Relaxed surfaces of ONa2 (Fm-3m)

Miller indices refer to the conventional cell with roughly a = 5.5 Å. A slab's termination, or an adsorbate's site, needn't be the most stable one. Unless it was free, the lattice is the bulk crystal's, which may come from another functional.

A (111) slab (10 Na and 5 O atoms), relaxed in r2SCAN:
15
Lattice="3.8874 0 0 -1.9437 3.3666 0 0 0 29.1032" pbc="T T F"
Na 1.944 1.122 7.397
O 0 0 8.201
Na 0 2.244 8.99
Na 0 0 10.582
O 0 2.244 11.376
Na 1.944 1.122 12.169
Na 0 2.244 13.757
O 1.944 1.122 14.552
Na 0 0 15.346
Na 1.944 1.122 16.934
O 0 0 17.728
Na 0 2.244 18.521
Na 0 0 20.113
O 0 2.244 20.902
Na 1.944 1.122 21.707

A (110) slab (32 Na and 16 O atoms), relaxed in r2SCAN:
48
Lattice="3.8874 0 0 0 10.9952 0 0 0 30.3696" pbc="T T F"
Na 1.944 1.333 7.442
Na 1.944 9.662 7.442
O 0 0 7.604
Na 0 3.95 9.301
Na 0 7.045 9.301
Na 0 1.327 9.431
O 1.944 2.709 9.4
O 1.944 8.286 9.4
Na 0 9.668 9.431
Na 1.944 4.13 11.243
O 0 5.498 11.157
Na 1.944 6.866 11.243
Na 1.944 1.366 11.349
Na 1.944 9.629 11.349
O 0 0 11.394
O 1.944 2.77 13.244
Na 0 4.124 13.194
Na 0 6.871 13.194
O 1.944 8.225 13.244
Na 0 1.382 13.284
Na 0 9.613 13.284
O 0 5.498 15.138
O 0 0 15.232
Na 1.944 1.373 15.21
Na 1.944 4.124 15.159
Na 1.944 6.871 15.159
Na 1.944 9.622 15.21
O 1.944 2.728 17.126
Na 0 4.116 17.085
Na 0 6.88 17.085
O 1.944 8.268 17.126
Na 0 1.373 17.175
Na 0 9.622 17.175
Na 1.944 4.132 19.021
O 0 5.498 18.976
Na 1.944 6.864 19.021
Na 1.944 1.368 19.126
Na 1.944 9.627 19.126
O 0 0 19.213
Na 0 4.171 20.938
Na 0 6.825 20.938
O 1.944 2.788 20.97
O 1.944 8.207 20.97
Na 0 1.547 21.068
Na 0 9.448 21.068
O 0 5.498 22.766
Na 1.944 4.164 22.928
Na 1.944 6.831 22.928

A (331) slab (20 Na and 10 O atoms), relaxed in r2SCAN:
30
Lattice="3.8874 0 0 1.9437 8.4724 0 0 0 26.8018" pbc="T T F"
Na 1.944 1.487 7.411
O 3.887 0.154 7.843
Na 3.887 7.399 7.939
Na 3.887 4.348 8.694
O 1.944 3.141 9.053
Na 3.887 1.785 9.387
Na 1.944 7.577 9.897
O 3.887 6.233 10.145
Na 1.944 4.927 10.542
Na 1.944 2.234 11.236
O 3.887 0.882 11.546
Na 3.887 8.019 11.796
Na 3.887 5.349 12.439
O 1.944 4.037 12.781
Na 3.887 2.685 13.1
Na 1.944 8.463 13.701
O 3.887 7.111 14.021
Na 1.944 5.799 14.363
Na 1.944 3.129 15.006
O 3.887 1.794 15.256
Na 1.944 0.442 15.565
Na 3.887 6.221 16.26
O 1.944 4.915 16.657
Na 3.887 3.57 16.905
Na 3.887 0.89 17.415
O 3.887 8.007 17.749
Na 1.944 6.8 18.108
Na 1.944 3.749 18.863
O 3.887 2.522 18.959
Na 1.944 1.188 19.39
